Relaxed crystal structures

YbNi2P2 (I4/mmm), relaxed in r2SCAN:
{"group": "I4/mmm", "cell": {"a": 3.835, "c": 9.324}, "sites": [["Yb", "2a", 0, 0, 0], ["Ni", "4d", 0, 0.5, 0.25], ["P", "4e", 0, 0, 0.3775]]}

YbNiH2 (P4/mmm), relaxed in r2SCAN:
{"group": "P4/mmm", "cell": {"a": 3.457, "c": 3.405}, "sites": [["Yb", "1d", 0.5, 0.5, 0.5], ["Ni", "1a", 0, 0, 0], ["H", "2f", 0, 0.5, 0]]}

NaYbNiH4 (I4mm), relaxed in r2SCAN:
{"group": "I4mm", "cell": {"a": 3.454, "c": 11.826}, "sites": [["Ni", "2a", 0, 0, 0], ["Yb", "2a", 0, 0, 0.6365], ["Na", "2a", 0, 0, 0.3599], ["H", "2a", 0, 0, 0.15], ["H", "2a", 0, 0, 0.8449], ["H", "4b", 0, 0.5, 0.0047]]}

CaYbNi2H4 (P4/mmm), relaxed in r2SCAN:
{"group": "P4/mmm", "cell": {"a": 3.461, "c": 6.908}, "sites": [["Yb", "1c", 0.5, 0.5, 0], ["Ca", "1d", 0.5, 0.5, 0.5], ["Ni", "2g", 0, 0, 0.2317], ["H", "4i", 0, 0.5, 0.2401]]}

YbNi2Si2 (I4/mmm), relaxed in r2SCAN:
{"group": "I4/mmm", "cell": {"a": 3.922, "c": 9.527}, "sites": [["Yb", "2a", 0, 0, 0], ["Ni", "4d", 0, 0.5, 0.25], ["Si", "4e", 0, 0, 0.3721]]}

YbNi2Al3 (P6/mmm), relaxed in r2SCAN:
{"group": "P6/mmm", "cell": {"a": 5.241, "c": 3.94}, "sites": [["Yb", "1a", 0, 0, 0], ["Ni", "2c", "1/3", "2/3", 0], ["Al", "3g", 0.5, 0, 0.5]]}
